Relaxed surfaces of PdGeTeO6 (P312)

Miller indices refer to the conventional cell with roughly a = 5.0 Å, c = 4.7 Å. A slab's termination, or an adsorbate's site, needn't be the most stable one. Unless it was free, the lattice is the bulk crystal's, which may come from another functional.

A (0001) slab with H2O added as an adsorbate (8 Ge, 2 H, 49 O, 8 Pd and 8 Te atoms, net moment 2 μB), relaxed in r2SCAN with the first 22 atoms held:
75
Lattice="5.0442 8.7368 0 -5.0442 8.7368 0 0 0 23.6193" pbc="T T F"
Pd 0.003 0.01 6.337
Pd 0.002 8.746 6.337
O 1.528 6.053 7.143
O -0.952 7.088 7.131
O 4.092 7.089 7.13
O -3.124 8.754 7.114
O 1.92 8.756 7.114
O -0.995 10.372 7.128
O 4.049 10.373 7.126
O -3.478 11.386 7.138
O 1.566 11.388 7.138
O 1.527 14.789 7.144
O -0.624 4.398 7.172
O -0.626 13.134 7.174
Te 0.019 2.95 8.189
Ge 0.017 5.79 8.188
Te -2.555 7.245 8.239
Te 2.49 7.246 8.238
Ge -2.554 10.229 8.238
Ge 2.49 10.23 8.238
Te 0.018 11.686 8.191
Ge 0.016 14.527 8.188
O -1.841 8.759 9.215
O 3.204 8.76 9.211
O -1.611 11.497 9.248
O 3.432 11.499 9.246
O 0.897 1.562 9.261
O 0.704 4.391 9.296
O -1.57 5.955 9.259
O 0.865 7.163 9.269
O 0.899 10.297 9.261
O 0.708 13.126 9.293
O -1.568 14.693 9.257
O 0.869 15.893 9.277
Pd -2.505 4.363 10.546
Pd -2.495 13.1 10.545
Pd -0.02 8.749 10.574
Pd 5.009 8.745 10.567
O 1.644 5.948 11.818
O 1.833 8.747 11.811
O -3.243 8.793 11.806
O 1.639 11.507 11.826
O 1.618 2.807 11.853
O -0.725 4.421 11.923
O -3.387 5.916 11.89
O -0.937 7.114 11.878
O -0.975 10.341 11.855
O 4.084 10.338 11.855
O -0.665 13.132 11.903
O -0.881 15.853 11.881
Ge 0.076 5.858 12.819
Te -0.009 2.891 12.906
Te 2.534 7.32 12.92
Te -2.577 7.364 12.896
Ge -2.555 10.207 12.927
Ge 2.495 10.159 12.929
Te 0.035 11.616 12.883
Ge 0.048 14.566 12.92
O 0.955 7.022 13.944
O -1.913 8.782 13.934
O 3.151 8.765 13.945
O 0.961 10.371 13.946
O 0.983 1.705 13.989
O 0.617 4.416 13.956
O -1.578 11.469 13.986
O 3.425 11.454 13.972
O 0.64 13.096 14.001
O -1.528 14.729 13.995
O 0.951 15.785 13.975
O -1.498 6.078 14.103
Pd 2.507 4.373 14.812
H -1.14 6.591 14.849
Pd 2.359 12.849 15.147
H -0.914 3.125 16.386
O -1.313 4.003 16.45

A (0001) slab with H2O added as an adsorbate (8 Ge, 2 H, 49 O, 8 Pd and 8 Te atoms), relaxed in r2SCAN with the first 22 atoms held:
75
Lattice="5.0442 8.7368 0 -5.0442 8.7368 0 0 0 23.6193" pbc="T T F"
Pd 0.003 0.01 6.337
Pd 0.002 8.746 6.337
O 1.528 6.053 7.143
O -0.952 7.088 7.131
O 4.092 7.089 7.13
O -3.124 8.754 7.114
O 1.92 8.756 7.114
O -0.995 10.372 7.128
O 4.049 10.373 7.126
O -3.478 11.386 7.138
O 1.566 11.388 7.138
O 1.527 14.789 7.144
O -0.624 4.398 7.172
O -0.626 13.134 7.174
Te 0.019 2.95 8.189
Ge 0.017 5.79 8.188
Te -2.555 7.245 8.239
Te 2.49 7.246 8.238
Ge -2.554 10.229 8.238
Ge 2.49 10.23 8.238
Te 0.018 11.686 8.191
Ge 0.016 14.527 8.188
O -1.842 8.759 9.214
O 3.204 8.76 9.213
O -1.611 11.498 9.249
O 3.434 11.498 9.248
O 0.898 1.562 9.261
O 0.708 4.391 9.293
O -1.57 5.954 9.257
O 0.866 7.161 9.269
O 0.899 10.3 9.263
O 0.707 13.128 9.293
O -1.571 14.692 9.258
O 0.866 15.897 9.272
Pd -2.507 4.366 10.546
Pd -2.502 13.102 10.547
Pd -0.029 8.739 10.569
Pd 5.021 8.743 10.57
O 1.6 5.954 11.837
O -3.237 8.761 11.828
O 1.81 8.765 11.822
O -3.401 11.517 11.834
O -0.699 4.384 11.894
O -0.925 7.13 11.867
O -0.96 10.321 11.859
O 4.084 10.322 11.87
O 1.645 11.529 11.857
O -0.678 13.125 11.89
O 1.615 14.665 11.858
O -0.91 15.872 11.855
Te 0.033 2.881 12.882
Ge 0.016 5.851 12.858
Te -2.554 7.32 12.928
Te 2.506 7.318 12.902
Ge -2.542 10.165 12.937
Ge 2.498 10.165 12.936
Te 0.013 11.613 12.886
Ge 0.019 14.591 12.877
O -1.571 2.721 13.995
O 0.62 4.399 13.968
O -1.531 6.005 13.989
O 0.929 7.049 13.961
O -1.908 8.763 13.95
O 3.126 8.757 13.951
O -4.058 10.42 13.977
O 0.987 10.423 13.982
O -1.59 11.471 13.973
O 0.588 13.124 14.008
O -1.553 14.728 13.953
O 0.943 15.752 13.981
Pd 2.509 13.116 14.77
Pd -2.515 13.096 14.919
H 1.251 6.449 15.476
O 1.646 5.892 16.208
H 2.333 6.454 16.586

A (0001) slab with NH3 added as an adsorbate (8 Ge, 3 H, 1 N, 48 O, 8 Pd and 8 Te atoms), relaxed in r2SCAN with the first 22 atoms held:
76
Lattice="5.0442 8.7368 0 -5.0442 8.7368 0 0 0 23.6193" pbc="T T F"
Pd 0.003 0.01 6.337
Pd 0.002 8.746 6.337
O 1.528 6.053 7.143
O -0.952 7.088 7.131
O 4.092 7.089 7.13
O -3.124 8.754 7.114
O 1.92 8.756 7.114
O -0.995 10.372 7.128
O 4.049 10.373 7.126
O -3.478 11.386 7.138
O 1.566 11.388 7.138
O 1.527 14.789 7.144
O -0.624 4.398 7.172
O -0.626 13.134 7.174
Te 0.019 2.95 8.189
Ge 0.017 5.79 8.188
Te -2.555 7.245 8.239
Te 2.49 7.246 8.238
Ge -2.554 10.229 8.238
Ge 2.49 10.23 8.238
Te 0.018 11.686 8.191
Ge 0.016 14.527 8.188
O -1.842 8.759 9.214
O 3.205 8.76 9.212
O -1.612 11.498 9.248
O 3.434 11.498 9.248
O 0.898 1.561 9.261
O 0.707 4.391 9.294
O -1.57 5.954 9.257
O 0.866 7.161 9.268
O 0.9 10.3 9.264
O 0.708 13.128 9.293
O -1.571 14.692 9.258
O 0.866 15.897 9.272
Pd -2.506 4.368 10.547
Pd -2.504 13.103 10.546
Pd -0.027 8.737 10.569
Pd 5.019 8.744 10.57
O 1.601 5.951 11.83
O -3.242 8.76 11.83
O 1.817 8.77 11.813
O -3.403 11.516 11.835
O -0.701 4.388 11.904
O -0.933 7.125 11.862
O -0.96 10.317 11.852
O 4.088 10.328 11.874
O 1.649 11.534 11.858
O -0.678 13.125 11.885
O 1.612 14.661 11.864
O -0.911 15.876 11.858
Te 0.037 2.886 12.889
Ge 0.021 5.857 12.861
Te -2.556 7.318 12.927
Te 2.499 7.319 12.901
Ge -2.543 10.164 12.934
Ge 2.5 10.165 12.932
Te 0.011 11.611 12.877
Ge 0.011 14.592 12.879
O 0.92 7.067 13.941
O 3.125 8.758 13.95
O -1.568 2.718 14.003
O 0.626 4.403 13.977
O -1.529 6.01 13.999
O -1.91 8.763 13.95
O -4.055 10.422 13.982
O 0.987 10.427 13.978
O -1.591 11.469 13.961
O 0.574 13.122 14.01
O -1.562 14.727 13.952
O 0.943 15.748 13.986
Pd 2.499 13.115 14.742
Pd -2.498 13.079 14.955
H 1.281 6.444 15.671
N 1.801 5.83 16.312
H 2.554 6.377 16.714
H 1.192 5.516 17.057

A (0001) slab (8 Ge, 48 O, 8 Pd and 8 Te atoms), relaxed in r2SCAN with the first 22 atoms held:
72
Lattice="5.0442 8.7368 0 -5.0442 8.7368 0 0 0 23.6193" pbc="T T F"
Pd 0.003 0.01 6.337
Pd 0.002 8.746 6.337
O 1.528 6.053 7.143
O -0.952 7.088 7.131
O 4.092 7.089 7.13
O -3.124 8.754 7.114
O 1.92 8.756 7.114
O -0.995 10.372 7.128
O 4.049 10.373 7.126
O -3.478 11.386 7.138
O 1.566 11.388 7.138
O 1.527 14.789 7.144
O -0.624 4.398 7.172
O -0.626 13.134 7.174
Te 0.019 2.95 8.189
Ge 0.017 5.79 8.188
Te -2.555 7.245 8.239
Te 2.49 7.246 8.238
Ge -2.554 10.229 8.238
Ge 2.49 10.23 8.238
Te 0.018 11.686 8.191
Ge 0.016 14.527 8.188
O -1.841 8.759 9.214
O 3.204 8.76 9.213
O -1.612 11.498 9.248
O 3.433 11.499 9.247
O 0.898 1.561 9.262
O 0.707 4.391 9.294
O -1.57 5.955 9.258
O 0.866 7.16 9.27
O 0.899 10.298 9.263
O 0.706 13.128 9.294
O -1.57 14.693 9.258
O 0.866 15.896 9.272
Pd -2.503 4.369 10.545
Pd -2.504 13.106 10.546
Pd -0.026 8.737 10.571
Pd 5.017 8.738 10.571
O -3.238 8.759 11.822
O 1.809 8.758 11.821
O -3.398 11.526 11.844
O 1.647 11.527 11.844
O -0.689 4.391 11.902
O 1.615 5.931 11.851
O -0.92 7.13 11.868
O -0.961 10.324 11.857
O 4.083 10.324 11.857
O -0.689 13.127 11.901
O 1.616 14.667 11.853
O -0.919 15.866 11.868
Te 0.024 2.877 12.878
Ge 0.024 5.861 12.876
Te -2.548 7.318 12.926
Te 2.496 7.318 12.926
Ge -2.548 10.158 12.926
Ge 2.497 10.158 12.926
Te 0.024 11.614 12.876
Ge 0.025 14.597 12.877
O -1.905 8.767 13.942
O 3.138 8.766 13.943
O 0.594 4.387 14.001
O -1.535 6.004 13.988
O 0.946 7.02 13.976
O -4.059 10.42 13.972
O 0.986 10.42 13.971
O -1.579 11.457 13.983
O 3.465 11.457 13.984
O 0.594 13.123 14
O -1.535 14.739 13.987
O 0.948 15.756 13.977
Pd 2.511 4.378 14.779
Pd 2.512 13.115 14.779
